Relaxed point defects in Ba2ZnO3 (C2/c)

Each is one defect in a periodic cell, named by the atoms that it adds and removes. Nearby atoms may have rearranged, and its site needn't be the most stable one. Unless it was free, the lattice is the bulk crystal's, which may come from another functional.

One interstitial H atom (Ba24HO36Zn12, charge -1), relaxed in r2SCAN:
73
Lattice="-8.7738 -5.6872 -0.0266 -8.7738 5.6872 -0.0266 0.7608 0 -12.5618" pbc="T T T"
O -3.777 -1.149 -12.184
O -6.71 4.568 -12.151
O -9.602 -1.102 -12.121
Ba -12.346 -1.189 -11.599
Ba -6.659 -1.172 -11.636
Ba -9.481 4.479 -11.647
O -3.451 1.85 -10.98
O -9.046 1.945 -10.97
O -6.393 -3.738 -10.899
Ba -6.486 2.334 -10.688
Ba -12.546 2.385 -10.659
Ba -9.564 -3.388 -10.63
Zn -15.342 0.021 -10.555
Zn -3.656 -0.036 -10.554
Zn -9.539 0.057 -10.497
H -11.13 -1.884 -9.456
O -14.02 -1.014 -9.495
O -5.294 -0.111 -9.467
O -11.13 0.557 -9.457
O -2.356 -1.06 -9.43
O -8.24 -1.013 -9.418
O -8.191 5.579 -9.42
Zn -6.917 0.022 -8.359
Zn -12.72 0.056 -8.417
Zn -1.056 -0.036 -8.305
Ba -3.922 2.299 -8.256
Ba -9.713 2.383 -8.255
Ba -6.999 -3.353 -8.199
O -7.092 1.95 -7.989
O -10.036 -3.838 -7.906
O -13.213 1.945 -7.943
Ba -9.912 -1.189 -7.314
Ba -6.827 4.515 -7.251
Ba -4.006 -1.208 -7.241
O -12.657 -1.103 -6.793
O -6.776 -1.119 -6.736
O -9.708 4.538 -6.703
O -9.993 1.118 -5.883
O -7.081 -4.582 -5.828
O -4.138 1.11 -5.834
Ba -9.853 -4.529 -5.35
Ba -12.805 1.186 -5.39
Ba -6.919 1.176 -5.37
O -9.603 -1.954 -4.626
O -3.721 -1.958 -4.61
O -6.612 3.737 -4.611
Ba -12.763 -2.335 -4.423
Ba -6.971 -2.336 -4.388
Ba -9.874 3.325 -4.386
Zn -15.7 -0.041 -4.255
Zn -9.863 -0.033 -4.274
Zn -4.004 -0.042 -4.237
O -5.675 -0.067 -3.184
O -11.51 -0.015 -3.176
O -14.437 1.055 -3.168
O -8.583 1.055 -3.184
O -2.736 1.047 -3.149
O -8.571 5.619 -3.141
Zn -13.157 -0.033 -2.078
Zn -7.319 -0.041 -2.097
Zn -1.467 -0.042 -2.061
Ba -4.372 -2.362 -1.939
Ba -10.258 -2.335 -1.929
Ba -7.276 3.351 -1.937
O -13.417 -1.955 -1.726
O -7.634 -1.951 -1.714
O -10.525 3.73 -1.715
Ba -7.327 -4.512 -0.956
Ba -10.215 1.187 -0.962
Ba -4.393 1.158 -0.974
O -10.108 -4.577 -0.491
O -13.027 1.118 -0.469
O -7.166 1.105 -0.497

One interstitial H atom (Ba24HO36Zn12, atomic moments summing to 0.4 μB), loosely relaxed in r2SCAN:
73
Lattice="-8.7738 -5.6872 -0.0266 -8.7738 5.6872 -0.0266 0.7608 0 -12.5618" pbc="T T T"
O -9.608 -1.113 -12.156
O -3.789 -1.177 -12.149
O -6.674 4.543 -12.143
Ba -12.455 -1.234 -11.724
Ba -6.574 -1.22 -11.652
Ba -9.476 4.504 -11.646
O -3.419 1.861 -10.953
O -6.275 -3.762 -10.896
O -9.179 1.943 -10.917
Ba -12.444 2.326 -10.699
Ba -6.535 2.307 -10.66
Ba -9.56 -3.368 -10.641
Zn -15.338 0.011 -10.56
Zn -9.372 0.043 -10.594
Zn -3.65 -0.038 -10.532
O -14.034 -1.048 -9.481
H -11.13 -0.888 -9.456
O -5.294 -0.04 -9.451
O -11.13 0.168 -9.455
O -2.356 -1.086 -9.43
O -8.226 -1.047 -9.432
O -8.192 5.646 -9.435
Zn -6.922 0.012 -8.353
Zn -12.888 0.042 -8.318
Zn -1.062 -0.038 -8.328
Ba -6.951 -3.38 -8.227
Ba -9.815 2.326 -8.214
Ba -3.926 2.319 -8.245
O -13.081 1.943 -7.997
O -7.211 1.926 -7.991
O -10.066 -3.826 -7.934
Ba -9.805 -1.234 -7.19
Ba -4.01 -1.184 -7.241
Ba -6.913 4.467 -7.235
O -12.651 -1.114 -6.757
O -6.811 -1.143 -6.744
O -9.697 4.51 -6.738
O -7.066 -4.59 -5.859
O -10.001 1.097 -5.868
O -4.143 1.107 -5.844
Ba -9.855 -4.551 -5.354
Ba -12.785 1.179 -5.359
Ba -6.924 1.167 -5.364
O -9.581 -1.964 -4.607
O -3.723 -1.951 -4.614
O -6.645 3.731 -4.615
Ba -12.789 -2.351 -4.413
Ba -6.951 -2.353 -4.379
Ba -9.87 3.331 -4.385
Zn -15.703 -0.038 -4.27
Zn -9.855 -0.037 -4.246
Zn -4.008 -0.035 -4.236
O -5.669 -0.053 -3.17
O -11.509 -0.018 -3.177
O -14.438 1.054 -3.179
O -8.581 1.054 -3.173
O -8.576 5.633 -3.156
O -2.736 1.046 -3.149
Zn -13.163 -0.036 -2.107
Zn -7.315 -0.038 -2.083
Zn -1.462 -0.035 -2.062
Ba -10.23 -2.35 -1.939
Ba -4.377 -2.356 -1.941
Ba -7.295 3.334 -1.947
O -13.439 -1.963 -1.745
O -7.6 -1.956 -1.711
O -10.523 3.737 -1.711
Ba -7.321 -4.52 -0.961
Ba -4.391 1.137 -0.972
Ba -10.235 1.179 -0.993
O -10.102 -4.58 -0.481
O -13.02 1.097 -0.485
O -7.18 1.097 -0.467

One interstitial F atom (Ba24FO36Zn12, charge -1), relaxed in r2SCAN:
73
Lattice="-8.7738 -5.6872 -0.0266 -8.7738 5.6872 -0.0266 0.7608 0 -12.5618" pbc="T T T"
O -3.776 -1.158 -12.189
O -6.697 4.569 -12.16
O -9.611 -1.107 -12.118
Ba -12.368 -1.183 -11.628
Ba -6.664 -1.164 -11.633
Ba -9.49 4.465 -11.648
O -3.476 1.831 -11.013
O -9.022 1.947 -10.982
O -6.43 -3.735 -10.9
Ba -9.529 -3.428 -10.657
Ba -6.465 2.341 -10.692
Ba -12.58 2.395 -10.653
Zn -15.349 0.019 -10.558
Zn -3.657 -0.043 -10.558
Zn -9.545 0.07 -10.498
F -11.13 -1.912 -9.456
O -14.017 -0.989 -9.496
O -5.286 -0.139 -9.455
O -11.13 0.618 -9.458
O -2.356 -1.066 -9.43
O -8.243 -0.99 -9.417
O -8.2 5.55 -9.43
Zn -6.911 0.02 -8.356
Zn -12.714 0.07 -8.415
Zn -1.056 -0.043 -8.302
Ba -9.68 2.394 -8.26
Ba -7.018 -3.346 -8.195
Ba -3.957 2.26 -8.229
O -7.056 1.953 -7.987
O -10.011 -3.856 -7.873
O -13.237 1.947 -7.932
Ba -9.891 -1.183 -7.286
Ba -6.821 4.524 -7.254
Ba -3.997 -1.225 -7.238
O -12.647 -1.106 -6.794
O -6.79 -1.118 -6.727
O -9.71 4.529 -6.698
O -9.983 1.12 -5.882
O -7.082 -4.577 -5.827
O -4.146 1.107 -5.833
Ba -12.804 1.185 -5.391
Ba -6.924 1.182 -5.364
Ba -9.845 -4.538 -5.34
O -3.719 -1.956 -4.608
O -9.603 -1.95 -4.619
O -6.606 3.743 -4.614
Ba -12.762 -2.335 -4.421
Ba -6.967 -2.333 -4.38
Ba -9.875 3.326 -4.387
Zn -15.699 -0.036 -4.257
Zn -9.862 -0.027 -4.267
Zn -4.006 -0.039 -4.236
O -5.681 -0.069 -3.19
O -11.51 -0.007 -3.176
O -14.434 1.061 -3.174
O -8.586 1.062 -3.179
O -2.736 1.048 -3.149
O -8.565 5.618 -3.135
Zn -13.159 -0.028 -2.085
Zn -7.32 -0.036 -2.096
Zn -1.466 -0.04 -2.062
Ba -4.372 -2.362 -1.94
Ba -10.258 -2.333 -1.931
Ba -7.277 3.353 -1.946
O -13.417 -1.951 -1.732
O -7.64 -1.944 -1.711
O -10.526 3.731 -1.717
Ba -7.321 -4.505 -0.961
Ba -4.402 1.149 -0.984
Ba -10.215 1.182 -0.962
O -10.098 -4.579 -0.493
O -13.038 1.12 -0.47
O -7.165 1.109 -0.499

One interstitial F atom (Ba24FO36Zn12, charge +1), loosely relaxed in r2SCAN:
73
Lattice="-8.7738 -5.6872 -0.0266 -8.7738 5.6872 -0.0266 0.7608 0 -12.5618" pbc="T T T"
O -6.636 4.58 -12.159
O -9.997 -1.086 -12.114
O -3.619 -1.13 -12.144
Ba -12.542 -1.205 -11.676
Ba -9.472 4.496 -11.672
Ba -6.293 -1.176 -11.566
O -6.208 -3.762 -10.918
O -9.202 1.923 -10.948
O -3.288 1.937 -10.914
Ba -9.411 -3.345 -10.735
Ba -12.327 2.272 -10.695
Ba -6.59 2.32 -10.664
Zn -15.316 0.025 -10.551
Zn -3.524 0.03 -10.511
Zn -9.462 0.077 -10.437
O -8.2 -5.673 -9.492
O -14.066 -1.078 -9.454
O -8.162 -1.059 -9.535
O -11.135 -0.014 -9.459
O -5.217 0.058 -9.451
O -2.32 -1.095 -9.426
Zn -12.78 0.018 -8.38
Zn -6.893 0.006 -8.396
Zn -1.058 0.026 -8.368
Ba -3.947 2.335 -8.254
Ba -6.89 -3.387 -8.247
Ba -9.852 2.349 -8.207
O -10.096 -3.748 -8.019
O -13.037 1.936 -8.016
O -7.232 1.91 -8.016
Ba -9.818 -1.197 -7.279
Ba -3.975 -1.188 -7.261
Ba -6.923 4.492 -7.267
O -12.614 -1.131 -6.778
O -6.776 -1.148 -6.8
O -9.682 4.57 -6.773
O -7.048 -4.58 -5.893
O -9.963 1.107 -5.881
O -4.181 1.112 -5.874
Ba -9.838 -4.519 -5.404
Ba -12.757 1.167 -5.393
Ba -6.948 1.157 -5.425
O -3.693 -1.957 -4.652
O -9.496 -1.946 -4.625
O -6.674 3.734 -4.643
Ba -12.86 -2.344 -4.475
Ba -6.877 -2.35 -4.47
Ba -9.83 3.353 -4.42
Zn -15.69 -0.021 -4.299
Zn -9.844 -0.035 -4.278
Zn -3.992 -0.043 -4.278
O -5.631 -0.152 -3.172
O -17.327 0.015 -3.207
O -11.488 -0.028 -3.195
O -2.722 1.014 -3.188
O -14.427 1.062 -3.197
O -8.56 1.055 -3.19
Ba -10.366 -2.404 -2.114
Zn -1.43 -0.055 -2.09
Zn -13.151 -0.036 -2.118
Zn -7.191 0.191 -2.138
Ba -4.257 -2.367 -1.971
Ba -7.287 3.407 -1.958
O -13.407 -1.967 -1.776
F -7.418 -1.955 -1.792
O -10.433 3.707 -1.747
Ba -7.315 -4.512 -0.952
Ba -10.199 1.142 -0.995
Ba -4.304 1.172 -0.949
O -10.084 -4.59 -0.517
O -13.032 1.105 -0.506
O -7.069 1.13 -0.473
O -9.387 -1.339 -0.035

One interstitial F atom (Ba24FO36Zn12, atomic moments summing to 0.9 μB), relaxed in r2SCAN:
73
Lattice="-8.7738 -5.6872 -0.0266 -8.7738 5.6872 -0.0266 0.7608 0 -12.5618" pbc="T T T"
O -3.747 -1.153 -12.173
O -6.691 4.567 -12.151
O -9.599 -1.104 -12.105
Ba -6.675 -1.165 -11.65
Ba -9.499 4.455 -11.675
Ba -12.371 -1.188 -11.643
O -3.528 1.83 -10.995
O -9.056 1.931 -10.976
O -6.458 -3.741 -10.895
Ba -9.525 -3.428 -10.667
Ba -6.481 2.337 -10.707
Ba -12.589 2.386 -10.665
Zn -15.357 0.02 -10.565
Zn -3.666 -0.04 -10.556
Zn -9.555 0.069 -10.503
F -11.129 -1.917 -9.457
O -14.013 -0.955 -9.5
O -5.285 -0.166 -9.454
O -11.13 0.618 -9.457
O -8.246 -0.954 -9.413
O -2.356 -1.023 -9.43
O -8.199 5.524 -9.432
Zn -12.704 0.07 -8.41
Zn -6.902 0.02 -8.348
Zn -1.045 -0.04 -8.303
Ba -7.007 -3.351 -8.18
Ba -3.958 2.258 -8.217
Ba -9.668 2.387 -8.249
O -7.029 1.947 -7.992
O -9.966 -3.859 -7.891
O -13.207 1.933 -7.937
Ba -9.888 -1.191 -7.268
Ba -3.985 -1.228 -7.213
Ba -6.811 4.522 -7.236
O -12.658 -1.104 -6.809
O -6.793 -1.12 -6.735
O -9.734 4.534 -6.712
O -9.974 1.118 -5.887
O -7.071 -4.578 -5.829
O -4.134 1.107 -5.836
Ba -12.798 1.179 -5.372
Ba -6.921 1.181 -5.354
Ba -9.842 -4.532 -5.333
O -3.723 -1.956 -4.603
O -9.606 -1.949 -4.622
O -6.606 3.746 -4.616
Ba -12.758 -2.333 -4.414
Ba -6.97 -2.335 -4.375
Ba -9.871 3.325 -4.381
Zn -15.698 -0.033 -4.255
Zn -9.86 -0.027 -4.267
Zn -4.004 -0.037 -4.234
O -5.677 -0.062 -3.187
O -11.51 -0.004 -3.176
O -14.434 1.062 -3.172
O -8.585 1.061 -3.18
O -2.736 1.052 -3.15
O -8.568 5.625 -3.14
Zn -13.161 -0.028 -2.087
Zn -7.321 -0.033 -2.098
Zn -1.467 -0.035 -2.065
Ba -7.282 3.352 -1.951
Ba -4.373 -2.359 -1.942
Ba -10.258 -2.335 -1.941
O -13.413 -1.95 -1.73
O -7.636 -1.942 -1.709
O -10.523 3.733 -1.724
Ba -7.327 -4.507 -0.972
Ba -10.22 1.185 -0.98
Ba -4.403 1.151 -0.992
O -10.117 -4.58 -0.488
O -13.051 1.117 -0.467
O -7.176 1.108 -0.496

One interstitial Cl atom (Ba24ClO36Zn12, charge -1), loosely relaxed in r2SCAN:
73
Lattice="-8.7738 -5.6872 -0.0266 -8.7738 5.6872 -0.0266 0.7608 0 -12.5618" pbc="T T T"
O -6.526 4.633 -12.253
O -9.583 -1.031 -12.195
O -3.711 -1.032 -12.154
Ba -6.479 -1.06 -11.674
Ba -12.42 -0.962 -11.739
Ba -0.908 -1.028 -11.637
O -6.388 -3.789 -11.087
O -9.357 2.047 -10.957
Cl -3.049 1.957 -10.98
Ba -9.003 -3.212 -10.689
Ba -6.764 2.538 -10.661
Zn -15.323 0.031 -10.631
Zn -9.475 0.111 -10.574
Ba -12.474 2.303 -10.632
Zn -3.938 -0.357 -10.267
O -5.166 -1.714 -9.497
O -14.003 -0.943 -9.483
O -8.117 -0.862 -9.521
O -11.075 -0.052 -9.452
O -5.252 0.874 -9.516
O -8.179 5.569 -9.536
O -2.311 -0.983 -9.36
Zn -6.731 0.126 -8.463
Zn -1.003 0.109 -8.372
Ba -6.653 -3.283 -8.253
Zn -12.681 0.007 -8.332
Ba -9.892 2.408 -8.229
O -9.927 -3.653 -8.056
Ba -3.829 2.45 -8.109
O -7.339 2.037 -7.922
O -12.834 1.877 -7.847
Ba -9.655 -1.083 -7.311
Ba -6.894 4.565 -7.279
Ba -3.954 -1.158 -7.235
O -6.751 -1.01 -6.791
O -9.648 4.664 -6.75
O -12.592 -1.087 -6.695
O -7.012 -4.491 -5.862
O -9.955 1.176 -5.859
O -4.089 1.186 -5.863
Ba -9.783 -4.426 -5.404
Ba -6.941 1.268 -5.424
Ba -12.704 1.206 -5.347
O -9.495 -1.881 -4.649
O -3.706 -1.892 -4.593
O -6.588 3.809 -4.636
Ba -12.754 -2.288 -4.408
Ba -6.879 -2.253 -4.43
Ba -9.841 3.429 -4.42
Zn -15.662 0.033 -4.313
Zn -9.811 0.02 -4.274
Zn -3.976 0.027 -4.28
O -17.34 0.007 -3.266
O -11.443 -0.006 -3.171
O -5.66 0.049 -3.231
O -14.392 1.107 -3.214
O -2.7 1.117 -3.196
O -8.567 1.156 -3.197
Zn -13.12 0.017 -2.154
Zn -7.323 0.047 -2.131
Zn -1.417 0.05 -2.095
Ba -7.262 3.43 -1.977
Ba -10.198 -2.26 -1.95
Ba -4.364 -2.288 -1.935
O -7.548 -1.864 -1.757
O -13.381 -1.903 -1.745
O -10.518 3.832 -1.743
Ba -4.436 1.183 -1.162
Ba -7.295 -4.444 -1.056
Ba -10.206 1.273 -1.002
O -12.975 1.199 -0.577
O -9.996 -4.487 -0.533
O -7.157 1.215 -0.523

One interstitial Cl atom (Ba24ClO36Zn12, charge +1), loosely relaxed in r2SCAN:
73
Lattice="-8.7738 -5.6872 -0.0266 -8.7738 5.6872 -0.0266 0.7608 0 -12.5618" pbc="T T T"
O -3.908 -1.187 -12.187
O -9.539 -1.127 -12.102
Cl -1.947 1.462 -12.135
O -6.678 4.569 -12.106
Ba -12.291 -1.248 -11.672
Ba -6.557 -1.152 -11.679
Ba -9.394 4.456 -11.587
O -3.576 1.802 -11.07
O -9.197 1.95 -10.885
O -6.252 -3.742 -10.814
Ba -12.383 2.286 -10.686
Ba -6.561 2.318 -10.638
Zn -3.694 -0.147 -10.545
Zn -15.252 0 -10.516
Zn -9.448 0.038 -10.515
Ba -8.934 -3.212 -10.316
O -13.974 -1.098 -9.467
O -2.326 -1.072 -9.467
O -8.138 -0.965 -9.386
O -16.903 -0.016 -9.416
O -11.083 -0.03 -9.437
O -5.229 0.055 -9.38
Zn -12.716 -0.013 -8.358
Zn -1.047 0.007 -8.361
Zn -6.857 0.038 -8.298
Ba -9.832 2.309 -8.224
Ba -3.951 2.313 -8.213
O -10.115 -3.76 -7.998
Ba -6.664 -3.363 -8.034
O -12.919 1.921 -7.961
O -7.18 1.951 -7.967
Ba -9.81 -1.181 -7.211
Ba -3.898 -1.156 -7.217
Ba -6.894 4.479 -7.244
O -9.745 4.568 -6.761
O -12.629 -1.148 -6.743
O -6.734 -1.133 -6.701
O -10.002 1.102 -5.863
O -7.035 -4.601 -5.842
O -4.106 1.127 -5.834
Ba -9.883 -4.51 -5.35
Ba -6.964 1.181 -5.364
Ba -12.753 1.162 -5.336
O -9.607 -1.955 -4.601
O -3.685 -1.951 -4.605
O -6.687 3.744 -4.582
Ba -12.825 -2.323 -4.406
Ba -9.853 3.34 -4.43
Ba -6.976 -2.382 -4.332
Zn -4.047 -0.057 -4.253
Zn -15.702 -0.028 -4.249
Zn -9.882 -0.039 -4.244
O -5.802 -0.153 -3.283
O -14.422 1.066 -3.174
O -8.642 1.112 -3.203
O -8.593 -5.633 -3.147
O -11.513 -0.046 -3.143
O -2.824 1.016 -3.063
Zn -7.506 -0.082 -2.169
Zn -1.494 -0.052 -2.103
Zn -13.172 -0.042 -2.09
Ba -4.303 -2.357 -1.936
Ba -10.288 -2.341 -1.929
Ba -7.448 3.455 -1.932
O -7.668 -1.96 -1.697
O -13.522 -1.94 -1.732
O -10.461 3.757 -1.668
Ba -4.898 1.16 -1.255
Ba -10.238 1.166 -0.951
Ba -7.186 -4.479 -0.925
O -9.82 -4.584 -0.474
O -13.044 1.085 -0.461
O -7.412 1.091 -0.524

One interstitial Cl atom (Ba24ClO36Zn12, atomic moments summing to 0.9 μB), loosely relaxed in r2SCAN:
73
Lattice="-8.7738 -5.6872 -0.0266 -8.7738 5.6872 -0.0266 0.7608 0 -12.5618" pbc="T T T"
O -3.69 -1.058 -12.185
O -9.583 -1.037 -12.186
O -6.601 4.63 -12.212
Ba -12.407 -0.961 -11.752
Ba -6.517 -1.068 -11.712
Ba -9.572 4.633 -11.68
O -6.323 -3.761 -11.024
O -9.26 2.04 -10.959
Cl -3.135 1.959 -10.938
Ba -9.039 -3.23 -10.684
Ba -12.404 2.301 -10.672
Ba -6.678 2.482 -10.672
Zn -15.305 0.042 -10.597
Zn -9.464 0.11 -10.575
Zn -3.81 -0.36 -10.367
O -5.174 -1.655 -9.52
O -14.002 -0.996 -9.489
O -8.14 -0.905 -9.504
O -16.944 -0.016 -9.525
O -11.093 0.045 -9.483
O -5.256 0.597 -9.456
O -2.28 -1.041 -9.391
Zn -12.706 0.025 -8.364
Zn -6.857 0.119 -8.391
Zn -1.03 0.114 -8.373
Ba -6.733 -3.281 -8.208
Ba -9.853 2.402 -8.239
O -10.03 -3.657 -8.052
Ba -3.921 2.44 -8.078
O -7.249 2.04 -7.96
O -12.926 1.908 -7.917
Ba -9.735 -1.1 -7.296
Ba -6.913 4.582 -7.276
Ba -3.935 -1.146 -7.219
O -6.76 -1.025 -6.771
O -9.666 4.662 -6.764
O -12.555 -1.07 -6.725
O -7.019 -4.488 -5.867
O -9.946 1.188 -5.876
O -4.106 1.191 -5.85
Ba -9.794 -4.424 -5.393
Ba -12.719 1.227 -5.374
Ba -6.93 1.266 -5.392
O -9.52 -1.872 -4.652
O -3.689 -1.884 -4.616
O -6.588 3.817 -4.643
Ba -12.745 -2.264 -4.402
Ba -6.902 -2.254 -4.41
Ba -9.832 3.431 -4.417
Zn -15.659 0.041 -4.307
Zn -9.815 0.036 -4.281
Zn -3.97 0.028 -4.274
O -8.551 -5.654 -3.224
O -11.454 0.028 -3.185
O -5.649 0.04 -3.221
O -14.392 1.126 -3.216
O -2.693 1.119 -3.195
O -8.558 1.153 -3.195
Zn -13.125 0.033 -2.161
Zn -7.313 0.047 -2.131
Zn -1.407 0.056 -2.092
Ba -10.2 -2.256 -1.959
Ba -4.334 -2.29 -1.965
Ba -7.267 3.437 -1.972
O -13.388 -1.886 -1.741
O -7.561 -1.863 -1.745
O -10.488 3.832 -1.745
Ba -4.413 1.187 -1.172
Ba -7.28 -4.44 -1.036
Ba -10.194 1.271 -1.014
O -12.971 1.203 -0.566
O -10.002 -4.479 -0.519
O -7.129 1.207 -0.517

One interstitial Na atom (Ba24NaO36Zn12, charge +1), loosely relaxed in r2SCAN:
73
Lattice="-8.7738 -5.6872 -0.0266 -8.7738 5.6872 -0.0266 0.7608 0 -12.5618" pbc="T T T"
O -6.68 4.567 -12.155
O -9.743 -1.163 -12.111
O -3.751 -1.072 -12.116
Ba -12.534 -1.149 -11.821
Ba -9.527 4.459 -11.665
Ba -6.51 -1.164 -11.631
O -6.322 -3.765 -10.919
O -9.186 1.935 -10.932
Ba -9.22 -3.492 -10.847
O -3.295 2.002 -10.823
Ba -12.447 2.335 -10.666
Ba -6.581 2.349 -10.682
Zn -9.486 0.029 -10.554
Zn -15.329 -0.006 -10.546
Zn -3.597 0.077 -10.484
Na -11.155 -2.064 -9.466
O -14.029 -1.084 -9.471
O -8.251 -1.088 -9.456
O -8.219 5.67 -9.451
O -2.371 -1.092 -9.433
O -5.29 -0.027 -9.434
O -11.135 0.126 -9.446
Zn -12.799 0.034 -8.365
Zn -6.959 -0.01 -8.373
Zn -1.143 0.077 -8.384
Ba -9.828 2.34 -8.254
Ba -6.929 -3.333 -8.201
O -10.226 -3.684 -8.078
O -13.102 1.94 -7.991
O -7.189 1.918 -7.969
Ba -4.299 2.196 -8.047
Ba -7.001 4.52 -7.264
Ba -3.99 -1.229 -7.224
Ba -9.762 -1.151 -7.102
O -12.57 -1.161 -6.806
O -9.77 4.619 -6.775
O -6.846 -1.119 -6.735
O -7.14 -4.559 -5.885
O -9.996 1.144 -5.839
O -4.22 1.084 -5.798
Ba -9.911 -4.47 -5.39
Ba -12.8 1.164 -5.387
Ba -6.982 1.178 -5.309
O -6.666 3.755 -4.657
O -3.746 -1.955 -4.605
O -9.54 -1.907 -4.58
Ba -12.817 -2.328 -4.394
Ba -6.912 -2.344 -4.364
Ba -9.899 3.378 -4.409
Zn -15.737 -0.017 -4.305
Zn -9.866 0.015 -4.204
Zn -4.029 -0.041 -4.203
O -11.526 -0.03 -3.179
O 0.16 -0.011 -3.187
O -14.458 1.084 -3.236
O -2.756 1.075 -3.15
O -5.668 -0.019 -3.117
O -8.6 1.08 -3.12
Zn -13.19 0.019 -2.16
Zn -7.317 -0.017 -2.051
Zn -1.476 -0.035 -2.098
Ba -10.231 -2.338 -1.967
Ba -7.364 3.341 -1.972
Ba -4.371 -2.314 -1.925
O -13.511 -1.903 -1.774
O -7.617 -1.93 -1.673
O -10.526 3.736 -1.726
Ba -7.305 -4.5 -1.019
Ba -10.26 1.17 -0.97
Ba -4.374 1.217 -0.935
O -10.061 -4.601 -0.528
O -13.059 1.14 -0.519
O -7.139 1.13 -0.446

One interstitial Na atom (Ba24NaO36Zn12, charge -1), loosely relaxed in r2SCAN:
73
Lattice="-8.7738 -5.6872 -0.0266 -8.7738 5.6872 -0.0266 0.7608 0 -12.5618" pbc="T T T"
O -9.589 -1.121 -12.182
O -6.702 4.621 -12.197
O -3.548 -1.066 -12.027
Ba -12.54 -1.041 -11.703
Ba -9.626 4.405 -11.651
Ba -6.867 -1.268 -11.615
Na -4.782 0.629 -11.449
O -3.493 2.306 -11.099
O -9.115 1.869 -11.009
O -6.605 -3.733 -10.917
Ba -9.682 -3.397 -10.693
Ba -12.691 2.207 -10.7
Zn -15.5 0.047 -10.562
Zn -9.57 0.022 -10.556
Ba -6.702 2.54 -10.611
Zn -3.132 -0.339 -9.939
O -14.147 -0.978 -9.495
O -5.196 -0.182 -9.483
O -11.196 0.043 -9.479
O -8.32 5.416 -9.453
O -8.245 -0.925 -9.396
O -11.277 3.594 -9.392
Zn -12.832 -0.008 -8.369
Zn -6.811 0.017 -8.372
Zn -1.258 0.096 -8.435
Ba -4 2.284 -8.289
Ba -7.097 -3.322 -8.199
Ba -9.686 2.234 -8.237
O -6.956 1.958 -7.982
O -9.867 -3.589 -7.903
O -13.34 1.804 -7.889
Ba -9.872 -1.12 -7.251
Ba -6.958 4.564 -7.26
Ba -3.965 -1.347 -7.203
O -12.605 -1.161 -6.777
O -9.771 4.612 -6.809
O -6.77 -1.106 -6.736
O -4.134 1.095 -5.882
O -7.133 -4.549 -5.813
O -9.997 1.18 -5.805
Ba -9.829 -4.484 -5.434
Ba -12.787 1.157 -5.367
Ba -6.891 1.188 -5.366
O -3.743 -1.95 -4.558
O -9.509 -1.902 -4.624
O -6.643 3.749 -4.636
Ba -12.782 -2.343 -4.469
Ba -6.907 -2.316 -4.397
Ba -9.867 3.4 -4.412
Zn -15.701 -0.027 -4.273
Zn -3.975 -0.018 -4.27
Zn -9.814 0.011 -4.243
O -11.482 -0.077 -3.202
O -14.438 1.096 -3.218
O -2.653 1.073 -3.227
O -5.601 0.105 -3.138
O -8.541 1.074 -3.131
O -8.537 5.619 -3.126
Zn -13.15 0.013 -2.166
Zn -1.427 -0.04 -2.082
Ba -10.171 -2.282 -2.009
Zn -7.24 0.012 -2.042
Ba -7.268 3.324 -1.95
Ba -4.394 -2.233 -1.874
O -13.437 -1.904 -1.803
O -10.53 3.745 -1.76
O -7.549 -1.908 -1.706
Ba -4.156 1.31 -1.098
Ba -7.351 -4.506 -1.014
Ba -10.26 1.204 -1.007
O -12.989 1.206 -0.61
O -10.143 -4.55 -0.53
O -7.095 1.099 -0.394

One interstitial Na atom (Ba24NaO36Zn12, atomic moments summing to 0.6 μB), relaxed in r2SCAN:
73
Lattice="-8.7738 -5.6872 -0.0266 -8.7738 5.6872 -0.0266 0.7608 0 -12.5618" pbc="T T T"
O -9.584 -1.143 -12.168
O -6.681 4.576 -12.167
O -3.649 -0.974 -12.062
Ba -12.504 -1.149 -11.668
Na -4.994 0.776 -11.66
Ba -9.589 4.482 -11.692
Ba -6.813 -1.334 -11.624
O -3.401 2.075 -10.994
O -6.402 -3.766 -10.885
O -9.338 1.915 -10.927
Ba -9.575 -3.398 -10.66
Ba -12.49 2.288 -10.672
Zn -15.41 0.021 -10.557
Zn -9.571 -0.001 -10.548
Ba -6.884 2.516 -10.531
Zn -3.304 -0.064 -10.202
O -5.272 0.045 -9.57
O -11.205 -0.045 -9.474
O -8.29 5.496 -9.491
O -2.373 -1.592 -9.354
O -14.138 -1.057 -9.448
O -8.246 -1.007 -9.427
Zn -12.838 -0.006 -8.368
Zn -6.873 0.014 -8.392
Zn -1.215 -0.023 -8.432
Ba -4.016 2.335 -8.252
Ba -7.005 -3.381 -8.198
Ba -9.867 2.244 -8.193
O -9.971 -3.699 -7.956
O -13.153 1.888 -7.975
O -7.179 1.927 -7.955
Ba -9.86 -1.176 -7.252
Ba -4.011 -1.234 -7.211
Ba -6.985 4.509 -7.23
O -12.614 -1.137 -6.761
O -6.742 -1.134 -6.783
O -9.752 4.574 -6.773
O -4.17 1.112 -5.864
O -7.068 -4.567 -5.831
O -10.028 1.136 -5.82
Ba -9.797 -4.506 -5.43
Ba -12.776 1.166 -5.371
Ba -6.917 1.175 -5.364
O -9.494 -1.92 -4.635
O -3.775 -1.937 -4.582
O -6.619 3.73 -4.638
Ba -12.773 -2.336 -4.448
Ba -6.883 -2.326 -4.404
Ba -9.883 3.369 -4.389
Zn -15.659 -0.044 -4.269
Zn -3.982 -0.011 -4.254
Zn -9.825 -0.012 -4.249
O -11.471 -0.067 -3.167
O -14.405 1.073 -3.203
O -8.544 1.058 -3.165
O -2.608 1.053 -3.25
O -5.574 0.123 -3.065
O -8.498 5.587 -3.137
Zn -13.132 -0.014 -2.12
Zn -1.367 -0.043 -2.097
Ba -10.118 -2.277 -2.005
Zn -7.265 0.005 -2.049
Ba -4.405 -2.271 -1.883
Ba -7.245 3.306 -1.949
O -13.41 -1.942 -1.756
O -7.509 -1.932 -1.717
O -10.552 3.758 -1.742
Ba -4.043 1.275 -1.128
Ba -7.277 -4.541 -0.992
Ba -10.24 1.194 -0.987
O -10.093 -4.548 -0.537
O -13.059 1.152 -0.526
O -7.405 1.11 -0.397
